Relaxed structures: Pm-3m HoMg(110) on Pmc21 AlGaN2(100) [wurtzite (11-20)]

4 cells of HoMg(110) on 3 of AlGaN2(100), with [1-10] along [010]; the film is strained by +2.1% and +1.4% in the plane and −0.5% along its normal. The learned potential PET-MAD placed the film on the substrate, for up to three pairs of terminations. DFT then relaxed up to 6 Å on each side of the interface, with the rest of the substrate held and the rest of the film rigid, and the same atoms of each slab alone.

The interface (36 Al, 36 Ga, 20 Ho, 20 Mg and 72 N atoms), relaxed in r2SCAN+rVV10:
184
Lattice="0 5.4351 0 -15.2632 0 0 0 0 43.2" pbc="T T F"
N -12.029 1.844 6.626
N -6.941 1.844 6.626
N -1.853 1.844 6.626
N -14.574 3.591 6.627
N -9.486 3.591 6.627
N -4.398 3.591 6.627
Al -10.269 1.993 6.838
Al -5.181 1.993 6.838
Al -0.094 1.993 6.838
Al -12.814 3.441 6.841
Al -7.726 3.441 6.841
Al -2.639 3.441 6.841
Ga -12.71 0.9 8.143
Ga -7.622 0.9 8.143
Ga -2.534 0.9 8.143
Ga -15.253 4.534 8.144
Ga -10.166 4.534 8.144
Ga -5.078 4.534 8.144
N -14.666 0.937 8.194
N -9.578 0.937 8.194
N -4.49 0.937 8.194
N -12.123 4.497 8.196
N -7.035 4.497 8.196
N -1.947 4.497 8.196
Al -15.261 1.819 9.785
N -12.069 1.841 9.761
Al -10.173 1.819 9.785
N -6.981 1.841 9.761
Al -5.085 1.819 9.785
N -1.893 1.841 9.761
N -14.613 3.593 9.76
Al -12.718 3.615 9.786
N -9.526 3.593 9.76
Al -7.63 3.615 9.786
N -4.438 3.593 9.76
Al -2.542 3.615 9.786
N -14.675 0.94 11.338
Ga -12.716 0.913 11.335
N -9.587 0.94 11.338
Ga -7.629 0.913 11.335
N -4.5 0.94 11.338
Ga -2.541 0.913 11.335
Ga -15.26 4.521 11.335
N -12.131 4.494 11.338
Ga -10.172 4.521 11.335
N -7.043 4.494 11.338
Ga -5.084 4.521 11.335
N -1.956 4.494 11.338
Al -10.176 1.816 12.903
Al -5.088 1.816 12.903
Al 0 1.816 12.903
N -12.064 1.854 12.903
N -6.976 1.854 12.903
N -1.889 1.854 12.903
N -14.608 3.581 12.903
Al -12.72 3.619 12.903
N -9.52 3.581 12.903
Al -7.632 3.619 12.903
N -4.433 3.581 12.903
Al -2.544 3.619 12.903
N -14.683 0.944 14.474
Ga -12.722 0.915 14.474
N -9.595 0.944 14.474
Ga -7.634 0.915 14.474
N -4.507 0.944 14.474
Ga -2.546 0.915 14.474
N -12.139 4.491 14.474
Ga -10.178 4.52 14.474
N -7.051 4.491 14.474
Ga -5.09 4.52 14.474
N -1.963 4.491 14.474
Ga -0.002 4.52 14.474
Al -10.176 1.816 16.045
Al -5.088 1.816 16.045
Al 0 1.816 16.045
N -12.064 1.854 16.045
N -6.976 1.854 16.045
N -1.889 1.854 16.045
N -14.608 3.581 16.045
Al -12.72 3.619 16.045
N -9.52 3.581 16.045
Al -7.632 3.619 16.045
N -4.433 3.581 16.045
Al -2.544 3.619 16.045
N -14.683 0.944 17.616
Ga -12.722 0.915 17.616
N -9.595 0.944 17.616
Ga -7.634 0.915 17.616
N -4.507 0.944 17.616
Ga -2.546 0.915 17.616
N -12.139 4.491 17.616
Ga -10.178 4.52 17.616
N -7.051 4.491 17.616
Ga -5.09 4.52 17.616
N -1.963 4.491 17.616
Ga -0.002 4.52 17.616
N -12.061 1.845 19.185
Al -10.172 1.823 19.195
Al -5.091 1.822 19.198
N -1.899 1.84 19.184
Al -0.009 1.815 19.167
N -6.983 1.856 19.185
N -14.615 3.579 19.185
Al -12.722 3.613 19.198
N -9.531 3.595 19.184
Al -7.64 3.62 19.167
N -4.43 3.59 19.185
Al -2.541 3.612 19.195
N -14.676 0.926 20.7
Ga -12.727 0.9 20.745
Ga -2.569 0.886 20.746
Ga -10.201 4.549 20.746
N -7.044 4.509 20.7
Ga -5.095 4.535 20.745
Ga -7.626 0.92 20.765
N -9.587 0.965 20.783
N -4.522 0.958 20.79
Ga -15.258 4.516 20.765
N -12.153 4.477 20.79
N -1.955 4.471 20.783
Al -0.018 1.79 22.244
Al -7.65 3.645 22.244
N -12.056 1.821 22.311
N -1.901 1.802 22.291
N -6.978 1.885 22.328
N -14.61 3.55 22.329
N -9.532 3.633 22.291
N -4.424 3.615 22.311
Al -5.077 1.846 22.397
Al -10.167 1.857 22.355
Al -12.708 3.59 22.397
Al -2.536 3.578 22.355
N -14.718 0.861 23.726
N -7.087 4.575 23.726
Ga -2.394 0.825 23.931
Ga -12.752 0.877 23.873
Ga -10.025 4.61 23.931
Ga -5.121 4.558 23.873
Ga -7.598 0.985 23.969
N -4.45 1.092 24.04
N -12.082 4.344 24.041
Ga -15.229 4.451 23.969
N -9.685 1.141 24.06
N -2.053 4.295 24.06
Ho -11.126 2.599 25.445
Ho -3.492 2.839 25.445
Ho -14.964 2.058 25.579
Ho -7.333 3.379 25.58
Mg -5.414 0.528 26.018
Mg -13.047 4.91 26.02
Mg -9.191 0.351 26.145
Mg -1.558 5.087 26.146
Mg -12.976 2.683 28.417
Mg -9.253 2.74 28.426
Mg -1.621 2.704 28.427
Mg -5.344 2.761 28.417
Ho -3.492 0.016 28.688
Ho -7.267 0.078 28.679
Ho -14.898 5.367 28.68
Ho -11.125 5.429 28.688
Mg -13.018 0.004 31.224
Mg -9.203 0.004 31.224
Mg -5.387 0.004 31.224
Mg -1.571 0.004 31.224
Ho -14.926 2.722 31.224
Ho -11.111 2.722 31.224
Ho -7.295 2.722 31.224
Ho -3.479 2.722 31.224
Mg -13.018 2.723 33.849
Mg -9.203 2.723 33.849
Mg -5.387 2.723 33.849
Mg -1.571 2.723 33.849
Ho -14.931 0.003 33.938
Ho -11.115 0.003 33.938
Ho -7.299 0.003 33.938
Ho -3.483 0.003 33.938
Ho -14.928 2.712 36.435
Ho -11.112 2.712 36.435
Ho -7.296 2.712 36.435
Ho -3.48 2.712 36.435
Mg -13.02 5.431 36.603
Mg -9.204 5.431 36.603
Mg -5.389 5.431 36.603
Mg -1.573 5.431 36.603

The strained slab of Pm-3m HoMg(110) alone (20 Ho and 20 Mg atoms), relaxed in r2SCAN+rVV10:
40
Lattice="0 5.4351 0 -15.2632 0 0 0 0 24" pbc="T T F"
Mg -13.07 0.007 6.607
Mg -9.254 0.007 6.607
Mg -5.438 0.007 6.607
Mg -1.623 0.007 6.607
Ho -14.978 2.724 6.903
Ho -11.162 2.724 6.903
Ho -7.346 2.724 6.903
Ho -3.53 2.724 6.903
Ho -14.978 0.009 9.267
Ho -11.162 0.009 9.267
Ho -7.347 0.009 9.267
Ho -3.531 0.009 9.267
Mg -13.07 2.727 9.434
Mg -9.254 2.727 9.434
Mg -5.438 2.727 9.434
Mg -1.623 2.727 9.434
Mg -13.07 0.01 12.002
Mg -9.254 0.01 12.002
Mg -5.438 0.01 12.002
Mg -1.622 0.01 12.002
Ho -14.978 2.728 12.002
Ho -11.162 2.728 12.002
Ho -7.346 2.728 12.002
Ho -3.53 2.728 12.002
Mg -13.07 2.729 14.627
Mg -9.254 2.729 14.627
Mg -5.438 2.729 14.627
Mg -1.622 2.729 14.627
Ho -14.982 0.009 14.716
Ho -11.166 0.009 14.716
Ho -7.351 0.009 14.716
Ho -3.535 0.009 14.716
Ho -14.979 2.718 17.213
Ho -11.163 2.718 17.213
Ho -7.347 2.718 17.213
Ho -3.531 2.718 17.213
Mg -13.071 0.002 17.381
Mg -9.256 0.002 17.381
Mg -5.44 0.002 17.381
Mg -1.624 0.002 17.381

The interface (36 Al, 36 Ga, 20 Ho, 20 Mg and 72 N atoms), relaxed in r2SCAN+rVV10:
184
Lattice="0 5.4351 0 -15.2632 0 0 0 0 43.2" pbc="T T F"
N -14.648 0.947 6.63
N -9.56 0.947 6.63
N -4.472 0.947 6.63
N -12.105 4.485 6.63
N -7.017 4.485 6.63
N -1.93 4.485 6.63
Ga -12.839 0.736 6.81
Ga -7.752 0.736 6.81
Ga -2.664 0.736 6.81
Ga -10.296 4.695 6.81
Ga -5.208 4.695 6.81
Ga -0.12 4.695 6.81
Al -15.259 1.836 8.138
Al -10.171 1.836 8.138
Al -5.084 1.836 8.138
Al -12.718 3.597 8.137
Al -7.631 3.597 8.137
Al -2.543 3.597 8.137
N -12.06 1.845 8.163
N -6.972 1.845 8.163
N -1.884 1.845 8.163
N -14.607 3.588 8.164
N -9.519 3.588 8.164
N -4.431 3.588 8.164
N -14.685 0.953 9.74
N -9.597 0.953 9.74
N -4.509 0.953 9.74
N -12.142 4.481 9.739
N -7.054 4.481 9.739
N -1.966 4.481 9.739
Ga -12.723 0.906 9.763
Ga -7.635 0.906 9.763
Ga -2.547 0.906 9.763
Ga -10.18 4.528 9.764
Ga -5.092 4.528 9.764
Ga -0.004 4.528 9.764
N -12.069 1.85 11.313
Al -10.177 1.818 11.314
N -6.981 1.85 11.313
Al -5.09 1.818 11.314
N -1.894 1.85 11.313
Al -0.002 1.818 11.314
N -14.614 3.585 11.313
Al -12.722 3.617 11.314
N -9.526 3.585 11.313
Al -7.634 3.617 11.314
N -4.438 3.585 11.313
Al -2.546 3.617 11.314
N -14.683 0.944 12.882
Ga -12.722 0.915 12.882
N -9.595 0.944 12.882
Ga -7.634 0.915 12.882
N -4.507 0.944 12.882
Ga -2.546 0.915 12.882
N -12.139 4.491 12.882
Ga -10.178 4.52 12.882
N -7.051 4.491 12.882
Ga -5.09 4.52 12.882
N -1.963 4.491 12.882
Ga -0.002 4.52 12.882
Al -10.176 1.816 14.453
Al -5.088 1.816 14.453
Al 0 1.816 14.453
N -12.064 1.854 14.453
N -6.976 1.854 14.453
N -1.889 1.854 14.453
N -14.608 3.581 14.453
Al -12.72 3.619 14.453
N -9.52 3.581 14.453
Al -7.632 3.619 14.453
N -4.433 3.581 14.453
Al -2.544 3.619 14.453
N -14.683 0.944 16.024
Ga -12.722 0.915 16.024
N -9.595 0.944 16.024
Ga -7.634 0.915 16.024
N -4.507 0.944 16.024
Ga -2.546 0.915 16.024
N -12.139 4.491 16.024
Ga -10.178 4.52 16.024
N -7.051 4.491 16.024
Ga -5.09 4.52 16.024
N -1.963 4.491 16.024
Ga -0.002 4.52 16.024
Al -10.176 1.816 17.595
Al -5.088 1.816 17.595
Al 0 1.816 17.595
N -12.064 1.854 17.595
N -6.976 1.854 17.595
N -1.889 1.854 17.595
N -14.608 3.581 17.595
Al -12.72 3.619 17.595
N -9.52 3.581 17.595
Al -7.632 3.619 17.595
N -4.433 3.581 17.595
Al -2.544 3.619 17.595
N -14.688 0.949 19.175
Ga -12.729 0.918 19.164
N -9.6 0.943 19.164
Ga -7.642 0.908 19.161
N -4.506 0.934 19.151
Ga -2.549 0.911 19.162
N -12.138 4.5 19.151
Ga -10.181 4.523 19.161
N -7.056 4.485 19.175
Ga -5.097 4.516 19.165
N -1.968 4.491 19.164
Ga -0.01 4.526 19.161
Al -10.198 1.826 20.721
N -6.991 1.826 20.74
Al -5.101 1.809 20.704
N -1.898 1.843 20.745
Al -0.006 1.837 20.744
N -12.089 1.856 20.739
N -14.623 3.607 20.74
Al -12.733 3.625 20.704
N -9.529 3.589 20.743
Al -7.638 3.596 20.743
N -4.457 3.578 20.74
Al -2.566 3.606 20.722
N -4.496 0.915 22.244
N -12.129 4.52 22.244
Ga -12.748 0.926 22.338
Ga -7.659 0.879 22.315
Ga -2.544 0.889 22.307
N -14.71 0.978 22.34
N -9.606 0.961 22.287
Ga -10.177 4.542 22.305
N -7.077 4.454 22.34
Ga -5.115 4.508 22.34
N -1.974 4.468 22.289
Ga -0.027 4.553 22.315
Al -5.096 1.835 23.75
Al -10.212 1.878 23.832
Al -2.578 3.548 23.832
Al -12.728 3.601 23.75
N -12.079 1.84 23.89
N -6.976 1.778 23.872
Al -0.03 1.908 23.911
Al -7.665 3.521 23.907
N -4.447 3.599 23.897
N -14.609 3.652 23.872
N -1.935 1.781 23.965
N -9.567 3.645 23.957
Ho -2.941 0.51 25.633
Ho -10.557 4.899 25.635
Ho -6.828 0.51 25.742
Ho -14.472 4.907 25.75
Mg -12.483 2.131 26.004
Mg -4.85 3.272 26.015
Mg -1.483 3.033 26.347
Mg -9.11 2.366 26.355
Mg -12.627 5.388 28.516
Mg -8.901 5.426 28.546
Mg -4.999 5.42 28.52
Mg -1.276 5.382 28.548
Ho -14.582 2.617 28.624
Ho -6.949 2.753 28.636
Ho -10.853 2.69 28.799
Ho -3.221 2.682 28.797
Mg -12.688 2.684 31.282
Mg -8.872 2.684 31.282
Mg -5.056 2.684 31.282
Mg -1.24 2.684 31.282
Ho -14.596 5.402 31.282
Ho -10.78 5.402 31.282
Ho -6.964 5.402 31.282
Ho -3.148 5.402 31.282
Mg -12.688 5.403 33.907
Mg -8.872 5.403 33.907
Mg -5.056 5.403 33.907
Mg -1.24 5.403 33.907
Ho -14.6 2.683 33.995
Ho -10.785 2.683 33.995
Ho -6.969 2.683 33.995
Ho -3.153 2.683 33.995
Ho -14.597 5.392 36.493
Ho -10.781 5.392 36.493
Ho -6.965 5.392 36.493
Ho -3.15 5.392 36.493
Mg -12.69 2.676 36.66
Mg -8.874 2.676 36.66
Mg -5.058 2.676 36.66
Mg -1.242 2.676 36.66
